Relaxed point defects in CdLi4Ge2Te2Se5 (P1)

Each is one defect in a periodic cell, named by the atoms that it adds and removes. Nearby atoms may have rearranged, and its site needn't be the most stable one. Unless it was free, the lattice is the bulk crystal's, which may come from another functional.

Cd in place of one Se atom (Cd5Ge8Li16Se19Te8, charge +3, atomic moments summing to 0.6 μB), relaxed in r2SCAN+rVV10:
56
Lattice="-3.6736 -5.029 9.2052 2.2234 -10.914 0.0476 8.3484 6.0873 9.0849" pbc="T T T"
Se 1.657 -8.53 0.744
Li 1.101 -3.826 1.548
Se -0.224 -1.743 2.059
Ge 2.719 -7.418 2.66
Se 0.945 -5.879 2.953
Se 3.314 -0.202 3.12
Li 1.091 -0.874 4.04
Te 2.219 -9.245 4.529
Te 4.465 -3.728 4.509
Li -0.503 -9.941 5.016
Li 1.707 -4.67 5.047
Li 4.38 0.931 5.096
Se 5.633 -7.65 5.74
Li 6.939 -5.311 5.683
Se 1.039 -2.447 5.981
Se -1.468 -7.861 6.072
Ge 3.407 -8.046 6.51
Ge -1.218 -2.567 6.487
Ge 5.937 -2.624 6.521
Se -0.226 -11.52 6.97
Se 4.746 -0.67 7.025
Se 2.167 -6.117 7.072
Li 2.431 -1.333 7.694
Li 7.003 -6.988 7.909
Li -0.221 -6.702 7.91
Te 3.736 -9.748 8.413
Te 8.421 1.114 8.386
Te 6.06 -4.334 8.45
Te -1.369 -4.13 8.567
Cd 1.02 -10.01 8.686
Cd 8.092 5.852 9.034
Cd 3.386 -4.927 9.139
Cd 5.823 0.514 9.207
Se 2.224 -2.62 9.856
Se -0.267 -8.172 9.995
Se 6.811 -8.174 10.06
Li 7.376 -3.04 10.606
Li 0.108 -3.442 10.74
Li 4.466 -8.696 10.836
Se 3.2 -6.577 11.226
Se 5.621 -1.139 11.274
Ge 0.961 -7.048 11.698
Ge 8.083 -6.981 11.668
Ge 3.377 -1.704 11.7
Se 6.859 -5.06 12.128
Se 4.181 -10.758 12.338
Cd 1.5 -11.425 12.567
Li 4.685 -5.835 13.141
Li 7.101 -0.353 13.15
Te 5.973 2.225 13.62
Te 3.371 -3.418 13.682
Li 5.724 -9.631 14.151
Se 4.485 -7.555 14.985
Ge 4.65 -2.233 15.651
Se 3.332 -0.283 16.119
Li 5.845 -6.3 16.774

Cd in place of one Te atom (Cd5Ge8Li16Se20Te7, charge +2), loosely relaxed in r2SCAN+rVV10:
56
Lattice="-3.6736 -5.029 9.2052 2.2234 -10.914 0.0476 8.3484 6.0873 9.0849" pbc="T T T"
Cd 2.17 -10.904 0.148
Li 1.377 -3.809 1.329
Se -0.135 -1.813 2.031
Ge 2.208 -7.702 2.862
Se 1.115 -5.658 3.099
Li 1.071 -0.814 3.99
Te 4.679 -3.824 4.543
Te 2.149 -9.329 4.936
Li 4.282 0.907 4.931
Li 1.993 -4.55 5.131
Li -0.527 -10.14 5.285
Se 0.998 -2.386 5.906
Se 5.723 -7.914 6.106
Ge 6 -2.539 6.431
Ge -1.193 -2.821 6.563
Ge 3.541 -8.145 6.948
Se 4.783 -0.562 6.894
Se 2.346 -6.07 7.074
Se -0.211 -11.787 7.185
Li 0.028 -6.911 7.639
Li 2.538 -1.429 7.594
Li 7.09 -6.735 7.8
Te 6.15 -4.202 8.397
Te -1.097 -4.537 8.459
Cd 3.465 -4.722 9.041
Cd 5.88 0.703 9.012
Cd 3.481 -8.875 9.55
Cd 0.442 -11.042 9.551
Se 0.28 -8.421 9.783
Se 2.19 -2.505 9.809
Se 6.843 -8.03 9.956
Se 9.392 -2.581 10.104
Li 0.013 -3.429 10.643
Li 7.027 -3.146 10.779
Se 3.297 -6.574 11.102
Se 5.683 -0.985 11.061
Ge 3.42 -1.364 11.482
Se 0.858 -12.452 11.626
Ge 1.058 -7.217 11.716
Ge 8.183 -7.023 11.658
Se 4.261 -10.344 11.9
Li 5.313 -7.92 12.08
Se -0.304 -5.395 12.141
Se 6.903 -5.17 12.304
Li 7.155 -0.195 12.982
Li 4.504 -5.383 13.16
Li 2.293 -11.317 13.368
Te 3.234 -2.96 13.571
Te 5.848 2.163 13.613
Li 5.335 -9.586 14.34
Se 4.525 -7.25 14.857
Se 6.928 -1.78 14.889
Ge 4.722 -2.016 15.583
Se 3.485 -0.116 16.257
Li 5.784 -6.44 16.938
Te 4.829 -3.839 17.411

Cd in place of one Te atom (Cd5Ge8Li16Se20Te7, charge +4), loosely relaxed in r2SCAN+rVV10:
56
Lattice="-3.6736 -5.029 9.2052 2.2234 -10.914 0.0476 8.3484 6.0873 9.0849" pbc="T T T"
Li 1.261 -3.658 1.407
Se -0.055 -1.57 2.111
Ge 2.12 -7.607 2.524
Se 1.029 -5.638 3.017
Li 1.348 -0.905 4.071
Te 4.709 -3.779 4.439
Te 2.035 -9.388 4.492
Li 2.009 -4.517 4.975
Li 4.399 0.731 5.042
Se 1.216 -2.418 6.021
Ge 2.947 -7.982 6.392
Ge 6.045 -2.617 6.381
Ge -1.019 -2.751 6.577
Se 4.887 -0.669 7.009
Se 0.037 -11.664 7.123
Se 2.082 -6.009 7.055
Se 4.692 -9.112 7.388
Li 7.057 -7.014 7.645
Li -0.25 -6.942 7.658
Li 2.451 -1.017 7.664
Te 6.061 -4.473 8.183
Te -1.053 -4.479 8.461
Cd 10.543 -4.774 9.12
Cd 3.429 -4.608 9.069
Cd 6.147 0.442 9.115
Cd 0.522 -10.773 9.501
Se -0.001 -8.257 9.821
Se 9.332 -2.516 9.803
Se 2.227 -2.365 9.808
Se 4.997 2.789 9.871
Cd 4.544 -8.612 9.99
Li 7.045 -3.381 10.528
Li 0.075 -3.36 10.606
Se 3.329 -6.497 11.075
Se 5.803 -1.244 11.104
Se 0.807 -12.408 11.475
Ge 3.526 -1.416 11.54
Ge 1.069 -7.158 11.623
Ge 8.312 -6.97 11.721
Se 4.619 -10.282 12.097
Se -0.168 -5.271 12.164
Se 6.808 -5.24 12.227
Li 5.532 -7.613 12.502
Li 2.384 -11.046 12.878
Li 7.124 -0.222 12.958
Li 4.344 -5.345 13.247
Te 3.127 -2.944 13.656
Te 6.013 2.217 13.652
Li 7.658 -4.099 14.302
Li 5.555 -9.572 14.448
Se 6.896 -1.804 14.832
Se 4.584 -7.253 14.904
Ge 4.728 -2.059 15.61
Se 3.452 -0.197 16.298
Li 6.007 -6.318 16.785
Te 4.99 -3.836 17.447

Cd in place of one Te atom (Cd5Ge8Li16Se20Te7, charge -2), relaxed in r2SCAN+rVV10:
56
Lattice="-3.6736 -5.029 9.2052 2.2234 -10.914 0.0476 8.3484 6.0873 9.0849" pbc="T T T"
Li 1.09 -3.616 1.415
Se -0.246 -1.523 2.156
Ge 2.161 -7.56 2.568
Se 1.063 -5.477 3.045
Li 1.247 -1.046 4.071
Te 4.642 -3.766 4.542
Cd 1.695 -8.677 4.847
Li 4.652 0.975 5.112
Li 1.992 -4.637 5.192
Se -0.662 -8.149 5.685
Se 5.836 -7.844 5.991
Se 1.085 -2.446 6.074
Ge 5.937 -2.575 6.533
Ge 3.583 -8.279 6.556
Ge -1.161 -2.783 6.634
Se 2.481 -6.142 7.131
Se 4.715 -0.627 7.06
Se -0.068 -11.708 7.219
Li 0.198 -6.946 7.678
Li 6.86 -6.73 7.928
Li 2.415 -1.286 7.872
Te -1.182 -4.618 8.448
Te 5.978 -4.202 8.529
Te 3.737 -9.781 8.681
Cd 10.315 -4.644 9.147
Cd 6.056 0.59 9.076
Cd 3.327 -4.778 9.21
Cd 1.102 -10.383 9.312
Se 9.259 -2.337 9.777
Se 6.943 -8.153 10.018
Se -0.193 -8.099 9.96
Se 2.168 -2.54 10.025
Li -0.156 -3.332 10.669
Li 7.097 -3.086 10.784
Li 4.634 -8.608 10.921
Se 0.8 -12.146 11.23
Se 3.192 -6.543 11.239
Se 5.704 -1.023 11.201
Ge 8.101 -7.023 11.73
Ge 0.955 -7.056 11.751
Ge 3.448 -1.51 11.767
Se 6.749 -5.178 12.2
Se -0.266 -5.165 12.413
Se 4.446 -10.545 12.479
Li 4.451 -5.63 13.146
Li 7.287 -0.282 13.085
Li 2.173 -11.364 13.201
Te 5.89 2.181 13.714
Te 3.563 -3.119 13.785
Li 7.296 -4.373 14.432
Li 5.415 -9.441 14.513
Se 4.458 -7.202 15.04
Ge 4.924 -1.539 15.635
Se 5.357 -10.903 16.475
Li 5.841 -6.142 16.865
Te 4.897 -3.636 17.398

Cd in place of one Te atom (Cd5Ge8Li16Se20Te7, charge -4), loosely relaxed in r2SCAN+rVV10:
56
Lattice="-3.6736 -5.029 9.2052 2.2234 -10.914 0.0476 8.3484 6.0873 9.0849" pbc="T T T"
Li 1.196 -3.647 1.3
Se -0.302 -1.716 2.071
Ge 2.252 -7.388 2.592
Se 1.016 -5.38 3.019
Se 2.278 0.479 3.578
Li 0.966 -1.37 4.11
Te 4.647 -3.685 4.447
Cd 2.329 -9.092 4.541
Li 4.157 1.069 5.132
Li 2.097 -4.674 5.163
Se -0.145 -8.431 5.426
Se 5.945 -7.568 6.078
Se 1.076 -2.597 6.159
Ge 3.636 -7.981 6.486
Ge 5.908 -2.626 6.46
Ge -1.166 -2.919 6.704
Se 4.683 -0.662 7.023
Se 2.453 -6 7.231
Se -0.082 -11.85 7.269
Li 0.244 -7.108 7.534
Li 2.395 -1.36 7.901
Li 7.038 -6.634 8.021
Te 3.727 -9.781 8.461
Te -1.14 -4.75 8.514
Te 6.062 -4.139 8.554
Cd 6.05 0.487 9.035
Cd 1.101 -10.172 9.185
Cd 10.376 -4.656 9.223
Cd 3.461 -4.826 9.337
Se 9.314 -2.34 9.828
Se -0.16 -7.979 9.917
Se 6.92 -8.269 9.951
Se 2.12 -2.63 10.099
Li 4.6 -8.768 10.767
Li -0.406 -3.279 10.86
Li 7.204 -3.113 10.91
Se 0.854 -11.898 11.119
Se 3.367 -6.679 11.175
Se 5.706 -1.077 11.24
Ge 8.078 -7.201 11.696
Ge 0.952 -6.631 11.725
Ge 3.431 -1.568 11.791
Se 6.816 -5.3 12.19
Se 4.499 -10.555 12.477
Li 4.499 -5.696 13.081
Li 7.403 -0.435 13.128
Li 2.171 -11.248 13.18
Te 5.896 2.046 13.742
Te 3.453 -3.21 13.788
Li 7.606 -4.59 14.352
Li 5.429 -9.481 14.531
Se 4.458 -7.242 15.021
Ge 5.031 -1.727 15.54
Se 3.358 -0.081 16.405
Li 5.834 -6.249 16.855
Te 4.921 -3.743 17.37

Cd in place of one Te atom (Cd5Ge8Li16Se20Te7, charge +1, atomic moments summing to 0.6 μB), relaxed in r2SCAN+rVV10:
56
Lattice="-3.6736 -5.029 9.2052 2.2234 -10.914 0.0476 8.3484 6.0873 9.0849" pbc="T T T"
Li 1.186 -3.784 1.442
Se -0.148 -1.714 2.025
Ge 2.187 -7.635 2.696
Se 1.029 -5.65 3.126
Li 1.14 -0.782 3.97
Te 4.646 -3.829 4.486
Te 2.154 -9.289 4.708
Li 4.365 0.917 5.049
Li -0.489 -10.118 5.136
Li 1.986 -4.556 5.152
Se 1.064 -2.339 5.925
Se 5.69 -7.892 6.019
Ge 5.979 -2.606 6.408
Ge -1.143 -2.735 6.564
Ge 3.496 -8.243 6.878
Se 4.758 -0.644 6.954
Se -0.142 -11.674 7.112
Se 2.346 -6.107 7.069
Li 0.037 -6.843 7.671
Li 2.476 -1.363 7.725
Li 7.037 -6.829 7.779
Te 8.485 1.136 8.284
Te 6.132 -4.273 8.368
Te -1.083 -4.464 8.461
Cd 3.447 -4.802 9.057
Cd 5.858 0.585 9.065
Cd 10.517 -4.756 9.188
Cd 0.505 -10.692 9.426
Cd 4.02 -9.033 9.525
Se -0.117 -8.206 9.851
Se 6.782 -8.143 9.947
Se 2.247 -2.561 9.905
Se 9.354 -2.494 9.922
Li -0.023 -3.339 10.672
Li 7.055 -3.179 10.703
Se 3.272 -6.696 11.058
Se 5.726 -1.06 11.151
Se 0.823 -12.268 11.428
Ge 8.161 -7.008 11.641
Ge 3.465 -1.446 11.608
Ge 1.009 -7.172 11.682
Se 4.366 -10.443 12.119
Li 5.302 -7.971 12.175
Se -0.217 -5.281 12.238
Se 6.802 -5.179 12.238
Li 4.42 -5.482 13.078
Li 7.126 -0.223 13.084
Li 2.227 -11.333 13.308
Te 3.298 -3.075 13.66
Te 5.887 2.203 13.652
Li 5.402 -9.632 14.428
Se 4.513 -7.287 14.837
Se 6.948 -1.82 14.983
Ge 4.74 -2.081 15.66
Se 3.466 -0.199 16.317
Li 5.856 -6.373 16.816

Cd in place of one Te atom (Cd5Ge8Li16Se20Te7, charge +3, atomic moments summing to 0.6 μB), loosely relaxed in r2SCAN+rVV10:
56
Lattice="-3.6736 -5.029 9.2052 2.2234 -10.914 0.0476 8.3484 6.0873 9.0849" pbc="T T T"
Li 1.221 -3.713 1.43
Se -0.039 -1.607 2.067
Ge 2.13 -7.673 2.559
Se 1.1 -5.649 3.05
Li 1.251 -0.727 4.012
Te 4.662 -3.809 4.475
Te 2.065 -9.26 4.62
Li 1.92 -4.477 5.129
Li 4.315 0.8 5.19
Ge 3.489 -7.551 6.028
Se 1.152 -2.262 5.968
Ge 6.063 -2.682 6.391
Ge -1.038 -2.706 6.593
Se 4.921 -0.728 7.024
Se -0.073 -11.678 7.147
Se 2.103 -6.006 7.126
Se 4.892 -9.024 7.334
Li -0.134 -7.029 7.643
Li 6.969 -7.136 7.661
Li 2.452 -0.945 7.654
Te 6.107 -4.51 8.219
Te -1.057 -4.52 8.409
Cd 3.428 -4.641 8.998
Cd 10.522 -4.788 9.091
Cd 6.106 0.45 9.134
Cd 0.439 -10.736 9.509
Se 9.319 -2.533 9.815
Se 2.245 -2.39 9.775
Cd 4.46 -8.685 9.905
Se -0.066 -8.222 9.878
Se 4.955 2.784 9.948
Li 0.09 -3.416 10.571
Li 7.04 -3.378 10.56
Se 3.318 -6.547 11.06
Se 5.789 -1.237 11.132
Se 0.814 -12.443 11.399
Ge 3.503 -1.446 11.537
Ge 1.058 -7.16 11.677
Ge 8.334 -6.967 11.738
Se 4.563 -10.323 12.077
Se -0.12 -5.241 12.243
Se 6.844 -5.231 12.272
Li 5.544 -7.672 12.401
Li 2.31 -11.106 12.897
Li 7.175 -0.214 12.96
Li 4.364 -5.393 13.198
Te 3.123 -2.998 13.651
Te 6.034 2.222 13.667
Li 7.718 -4.054 14.314
Li 5.569 -9.603 14.432
Se 6.872 -1.786 14.847
Se 4.587 -7.3 14.861
Ge 4.702 -2.074 15.603
Se 3.382 -0.241 16.293
Li 5.923 -6.352 16.788
Te 4.951 -3.855 17.448

Cd in place of one Te atom (Cd5Ge8Li16Se20Te7, charge -3, atomic moments summing to 0.6 μB), relaxed in r2SCAN+rVV10:
56
Lattice="-3.6736 -5.029 9.2052 2.2234 -10.914 0.0476 8.3484 6.0873 9.0849" pbc="T T T"
Li 1.129 -3.646 1.322
Se -0.3 -1.649 2.126
Ge 2.219 -7.464 2.481
Se 1.011 -5.463 2.983
Se 2.484 0.507 3.594
Li 1.15 -1.4 4.078
Cd 2.414 -9.019 4.537
Te 4.592 -3.688 4.472
Li 2.057 -4.736 5.148
Li 4.316 1.123 5.196
Se -0.062 -8.395 5.452
Se 5.936 -7.537 6.102
Se 1.092 -2.619 6.148
Ge 5.903 -2.618 6.47
Ge 3.69 -8.062 6.591
Ge -1.161 -2.904 6.685
Se 4.699 -0.65 7.043
Se -0.079 -11.832 7.23
Se 2.465 -6.081 7.21
Li 0.211 -7.081 7.568
Li 2.412 -1.361 7.878
Li 7.065 -6.652 8.063
Te -1.128 -4.724 8.506
Te 6.051 -4.163 8.539
Te 3.729 -9.792 8.559
Cd 6.058 0.485 9.072
Cd 1.052 -10.175 9.16
Cd 10.382 -4.699 9.173
Cd 3.442 -4.816 9.301
Se 9.281 -2.388 9.758
Se -0.228 -7.982 9.929
Se 6.924 -8.261 9.994
Se 2.131 -2.608 10.067
Li 4.561 -8.651 10.84
Li -0.34 -3.242 10.799
Li 7.169 -3.129 10.881
Se 0.816 -11.915 11.088
Se 3.213 -6.574 11.231
Se 5.706 -1.082 11.257
Ge 8.078 -7.173 11.733
Ge 0.812 -6.69 11.765
Ge 3.424 -1.555 11.777
Se 6.763 -5.296 12.186
Se 4.461 -10.557 12.459
Li 4.463 -5.681 13.11
Li 7.388 -0.449 13.142
Li 2.131 -11.253 13.157
Te 5.908 2.047 13.739
Te 3.467 -3.198 13.781
Li 7.591 -4.538 14.33
Li 5.432 -9.502 14.498
Se 4.446 -7.272 15.001
Ge 5.055 -1.752 15.538
Se 3.371 -0.117 16.363
Li 5.833 -6.245 16.809
Te 4.922 -3.751 17.372

Cd in place of one Ge atom (Cd5Ge7Li16Se20Te8, charge -2), loosely relaxed in r2SCAN+rVV10:
56
Lattice="-3.6736 -5.029 9.2052 2.2234 -10.914 0.0476 8.3484 6.0873 9.0849" pbc="T T T"
Li 1.203 -3.708 1.634
Se -0.21 -1.658 2.043
Ge 2.269 -7.558 2.583
Se 1.131 -5.631 3.23
Li 1.169 -0.788 3.931
Te 2.198 -9.279 4.584
Te 4.605 -3.663 4.637
Li -0.457 -10.069 5.233
Li 4.589 0.912 5.213
Li 2.035 -4.589 5.283
Se 1.005 -2.374 5.816
Se 5.739 -7.807 5.896
Se -1.357 -7.866 5.971
Ge -1.194 -2.692 6.529
Ge 3.536 -8.142 6.572
Ge 5.982 -2.565 6.613
Se 2.278 -6.223 7.137
Se -0.153 -11.644 7.189
Se 4.754 -0.636 7.18
Li 7.093 -6.781 7.737
Li 2.387 -1.397 7.675
Li -0.039 -6.892 7.832
Te -1.134 -4.445 8.423
Te 3.642 -9.828 8.504
Te 6.019 -4.361 8.463
Te 8.605 1.265 8.462
Cd 10.476 -4.83 9.073
Cd 3.312 -4.797 9.189
Cd 1.03 -10.422 9.307
Cd 6.017 0.561 9.262
Se 2.059 -2.647 9.72
Se 6.948 -8.042 9.935
Se 9.405 -2.53 9.92
Se -0.161 -8.121 10.061
Li -0.059 -3.323 10.661
Li 7.073 -3.141 10.684
Li 4.599 -8.551 10.758
Se 5.97 -1.051 11.231
Se 0.855 -12.157 11.313
Se 3.262 -6.499 11.278
Cd 3.421 -1.418 11.616
Ge 8.104 -6.967 11.697
Ge 1.036 -7.018 11.803
Se 4.169 -10.311 12.312
Se 6.872 -5.091 12.314
Se -0.22 -5.143 12.395
Li 7.199 -0.209 13.115
Li 2.13 -11.146 13.256
Li 4.622 -5.747 13.274
Te 5.841 2.22 13.649
Te 3.466 -3.352 13.787
Li 5.329 -9.527 14.276
Se 4.542 -7.322 15.2
Ge 4.751 -2.171 15.647
Se 3.493 -0.208 16.171
Li 5.866 -6.216 16.992

Cd in place of one Ge atom (Cd5Ge7Li16Se20Te8, charge -1, atomic moments summing to 0.6 μB), loosely relaxed in r2SCAN+rVV10:
56
Lattice="-3.6736 -5.029 9.2052 2.2234 -10.914 0.0476 8.3484 6.0873 9.0849" pbc="T T T"
Li 1.209 -3.703 1.646
Se -0.2 -1.652 2.05
Ge 2.248 -7.543 2.587
Se 1.084 -5.634 3.221
Li 1.163 -0.766 3.942
Te 2.199 -9.247 4.599
Te 4.615 -3.68 4.626
Li -0.457 -10.068 5.235
Li 4.561 0.922 5.228
Li 2.026 -4.605 5.261
Se 1.017 -2.39 5.797
Se 5.754 -7.786 5.93
Se -1.351 -7.858 5.976
Ge -1.177 -2.692 6.525
Ge 3.54 -8.099 6.58
Ge 5.988 -2.573 6.597
Se -0.153 -11.657 7.172
Se 2.289 -6.177 7.162
Se 4.761 -0.646 7.167
Li 2.389 -1.387 7.634
Li -0.019 -6.9 7.841
Li 7.115 -6.757 7.771
Te -1.072 -4.43 8.439
Te 3.628 -9.837 8.465
Te 6.019 -4.324 8.49
Te 8.623 1.253 8.468
Cd 10.516 -4.81 9.105
Cd 3.327 -4.751 9.222
Cd 6.023 0.576 9.219
Cd 1.011 -10.417 9.286
Se 1.987 -2.584 9.738
Se 6.956 -8.055 9.944
Se 9.418 -2.519 9.908
Se -0.162 -8.12 10.062
Li 4.588 -8.56 10.698
Li 7.141 -3.168 10.724
Li -0.107 -3.305 10.75
Se 5.931 -1.091 11.169
Se 0.827 -12.137 11.307
Se 3.269 -6.494 11.274
Ge 8.118 -6.967 11.697
Cd 3.44 -1.455 11.679
Ge 1.039 -7.021 11.796
Se 4.089 -10.367 12.241
Se 6.872 -5.1 12.316
Se -0.215 -5.155 12.418
Li 7.171 -0.253 13.097
Li 2.065 -11.188 13.27
Li 4.624 -5.74 13.276
Te 5.858 2.206 13.637
Te 3.448 -3.346 13.828
Li 5.358 -9.591 14.231
Se 4.546 -7.373 15.153
Ge 4.766 -2.158 15.678
Se 3.53 -0.177 16.185
Li 5.865 -6.24 16.952

Ge in place of one Se atom (Cd4Ge9Li16Se19Te8, charge -2), loosely relaxed in r2SCAN+rVV10:
56
Lattice="-3.6736 -5.029 9.2052 2.2234 -10.914 0.0476 8.3484 6.0873 9.0849" pbc="T T T"
Li 1.17 -3.683 1.568
Se -0.205 -1.625 2.117
Ge 2.283 -7.306 2.542
Se 0.782 -5.585 3.158
Se 3.476 -0.372 3.238
Te 4.604 -4.539 3.875
Li 1.13 -0.729 4.052
Te 2.186 -9.139 4.554
Li 2.027 -4.524 5.044
Li -0.388 -9.998 5.245
Li 4.438 0.789 5.26
Se -1.4 -7.824 5.987
Se 1.102 -2.321 5.976
Se 5.795 -7.904 6.078
Ge 5.706 -2.655 6.249
Ge 3.504 -8.066 6.553
Ge -1.129 -2.615 6.621
Se 2.356 -6.044 7.047
Se -0.253 -11.648 7.106
Se 4.724 -0.589 7.238
Li 0.003 -6.603 7.667
Li 7.053 -6.732 7.892
Li 2.424 -1.246 7.862
Te 6.082 -4.299 8.396
Te 8.513 1.211 8.426
Te 3.435 -9.763 8.469
Te -1.069 -4.256 8.623
Cd 0.773 -10.357 9.231
Cd 3.545 -4.937 9.214
Cd 10.493 -4.71 9.204
Cd 5.875 0.612 9.21
Se -0.336 -7.948 9.712
Se 2.296 -2.656 10.013
Se 9.355 -2.439 9.954
Se 6.948 -8.026 10.063
Li 7.098 -3.277 10.637
Li 4.584 -8.667 10.672
Li 0.079 -3.28 11.011
Se 3.192 -6.659 11.227
Se 5.823 -1.194 11.197
Ge 0.958 -11.726 11.416
Ge 0.932 -7.314 11.604
Ge 3.576 -1.584 11.702
Ge 8.12 -6.926 11.797
Se 4.681 -10.549 12.345
Se 6.874 -5.055 12.392
Li 6.977 -0.222 13.137
Li 4.588 -5.825 13.17
Li 2.74 -11.595 13.367
Te 3.431 -3.264 13.742
Te 5.912 2.26 13.754
Li 5.493 -9.415 14.443
Se 4.429 -7.311 15.098
Ge 4.738 -2.094 15.732
Se 3.488 -0.162 16.295
Li 5.759 -6.32 16.896

Ge in place of one Se atom (Cd4Ge9Li16Se19Te8, charge -1, atomic moments summing to 0.6 μB), relaxed in r2SCAN+rVV10:
56
Lattice="-3.6736 -5.029 9.2052 2.2234 -10.914 0.0476 8.3484 6.0873 9.0849" pbc="T T T"
Cd 2.18 -10.802 0.144
Li 1.157 -3.696 1.535
Se -0.219 -1.65 2.106
Ge 2.287 -7.27 2.583
Se 0.764 -5.565 3.151
Se 3.432 -0.315 3.21
Te 4.581 -4.337 3.988
Li 1.096 -0.728 4.04
Te 2.18 -9.13 4.552
Li 1.964 -4.507 5.047
Li -0.409 -10.022 5.208
Li 4.475 0.777 5.199
Se -1.385 -7.834 5.98
Se 1.078 -2.311 5.961
Se 5.814 -7.952 6.097
Ge 5.88 -2.753 6.449
Ge 3.512 -8.091 6.555
Ge -1.144 -2.597 6.624
Se 2.38 -6.05 7.022
Se -0.24 -11.614 7.123
Se 4.716 -0.743 7.119
Li 0.007 -6.578 7.657
Li 2.379 -1.274 7.837
Li 7.114 -6.796 7.879
Te 8.488 1.182 8.385
Te 3.45 -9.778 8.478
Te 6.091 -4.377 8.493
Te -1.057 -4.224 8.631
Cd 5.862 0.553 9.143
Cd 3.452 -4.928 9.207
Cd 0.789 -10.346 9.267
Se -0.34 -7.938 9.705
Se 6.938 -8.085 10.031
Se 2.274 -2.635 10
Se 9.411 -2.419 9.959
Li 4.572 -8.663 10.67
Li 7.167 -3.222 10.699
Li 0.068 -3.233 11.024
Se 3.178 -6.642 11.219
Se 5.8 -1.178 11.175
Ge 0.971 -11.621 11.515
Ge 0.904 -7.229 11.577
Ge 3.554 -1.574 11.693
Ge 8.11 -6.968 11.767
Se 4.649 -10.545 12.343
Se 6.845 -5.095 12.34
Li 6.965 -0.214 13.138
Li 4.555 -5.79 13.151
Li 2.721 -11.579 13.42
Te 3.441 -3.25 13.733
Te 5.899 2.266 13.759
Li 5.535 -9.489 14.422
Se 4.456 -7.359 15.058
Ge 4.755 -2.088 15.722
Se 3.516 -0.157 16.307
Li 5.804 -6.328 16.899

Ge in place of one Te atom (Cd4Ge9Li16Se20Te7, charge -2), loosely relaxed in r2SCAN+rVV10:
56
Lattice="-3.6736 -5.029 9.2052 2.2234 -10.914 0.0476 8.3484 6.0873 9.0849" pbc="T T T"
Li 1.124 -3.701 1.396
Se -0.242 -1.692 2.113
Ge 2.21 -7.518 2.777
Se 1.075 -5.477 3.093
Se 3.321 -0.15 3.225
Li 0.906 -0.655 4.118
Te 4.61 -3.776 4.548
Ge 2.012 -9.102 4.688
Li -0.319 -10.623 5.149
Li 4.559 0.965 5.128
Li 1.95 -4.532 5.209
Se -0.144 -8.259 5.506
Se 5.725 -7.8 5.912
Se 1.002 -2.347 5.972
Ge 3.427 -8.043 6.426
Ge 5.918 -2.607 6.544
Ge -1.187 -2.816 6.624
Se 4.698 -0.654 7.082
Se 2.424 -5.99 7.171
Se -0.231 -11.839 7.271
Li 0.212 -6.991 7.645
Li 6.98 -6.781 7.794
Li 2.344 -1.263 7.813
Te -1.134 -4.652 8.437
Te 3.553 -9.718 8.459
Te 6.054 -4.273 8.516
Cd 6.059 0.57 9.08
Cd 10.38 -4.72 9.208
Cd 0.983 -10.442 9.269
Cd 3.42 -4.811 9.306
Se 6.911 -8.172 9.932
Se -0.197 -8.101 9.957
Se 2.204 -2.546 9.997
Se 9.328 -2.441 10.024
Li 4.553 -8.632 10.729
Li -0.128 -3.351 10.685
Li 7.086 -3.166 10.837
Se 5.735 -1.058 11.212
Se 0.802 -12.165 11.275
Se 3.177 -6.555 11.317
Ge 8.09 -7.108 11.68
Ge 3.457 -1.498 11.745
Ge 0.907 -7.044 11.774
Se 6.787 -5.256 12.253
Se 4.469 -10.503 12.392
Li 7.33 -0.347 13.114
Li 2.21 -11.293 13.16
Li 4.495 -5.634 13.231
Te 5.886 2.109 13.691
Te 3.527 -3.101 13.786
Li 5.424 -9.469 14.474
Se 4.448 -7.252 15.097
Ge 5.068 -1.662 15.589
Se 3.33 -0.079 16.363
Li 5.744 -6.286 17.025
Te 4.926 -3.708 17.387

Ge in place of one Li atom (Cd4Ge9Li15Se20Te8, charge +3), relaxed in r2SCAN+rVV10:
56
Lattice="-3.6736 -5.029 9.2052 2.2234 -10.914 0.0476 8.3484 6.0873 9.0849" pbc="T T T"
Cd 2.227 -10.736 0.215
Li 1.213 -3.693 1.632
Se -0.158 -1.616 2.086
Ge 2.29 -7.456 2.622
Se 0.999 -5.62 3.205
Li 1.219 -0.796 4.033
Te 4.623 -3.816 4.507
Te 2.342 -9.186 4.627
Li -0.403 -9.982 5.248
Li 1.974 -4.555 5.208
Li 4.482 0.867 5.171
Se 1.053 -2.372 5.909
Se 5.833 -7.661 6.077
Ge 5.997 -2.647 6.381
Ge -1.167 -2.628 6.525
Ge 3.456 -8.05 6.706
Se -0.156 -11.607 7.148
Se 4.719 -0.787 7.054
Se 2.243 -6.111 7.165
Li 2.382 -1.402 7.734
Li -0.083 -6.922 7.792
Ge 7.034 -6.594 7.876
Te -1.142 -4.452 8.348
Te 3.659 -9.838 8.503
Te 5.974 -4.297 8.545
Te 8.537 1.189 8.458
Cd 5.949 0.427 9.05
Cd 0.99 -10.422 9.269
Cd 3.222 -4.958 9.328
Se 6.993 -8.004 9.843
Se 2.205 -2.615 9.932
Se -0.179 -8.134 9.998
Se 9.395 -2.415 9.967
Li -0.122 -3.337 10.64
Li 4.586 -8.62 10.695
Li 7.21 -3.135 10.833
Se 5.702 -1.157 11.137
Se 0.88 -12.132 11.305
Se 3.276 -6.618 11.344
Ge 0.995 -7.064 11.748
Ge 3.445 -1.568 11.656
Ge 8.185 -6.849 11.758
Se 4.524 -10.553 12.295
Se -0.23 -5.179 12.34
Se 6.861 -5.047 12.325
Li 7.054 -0.207 13.033
Li 2.287 -11.186 13.14
Li 4.652 -5.769 13.253
Te 5.872 2.267 13.606
Te 3.365 -3.303 13.664
Li 5.482 -9.536 14.319
Se 6.813 -1.696 15.017
Se 4.566 -7.388 15.14
Ge 4.672 -2.269 15.665
Se 3.389 -0.2 16.338
Li 5.917 -6.271 16.942
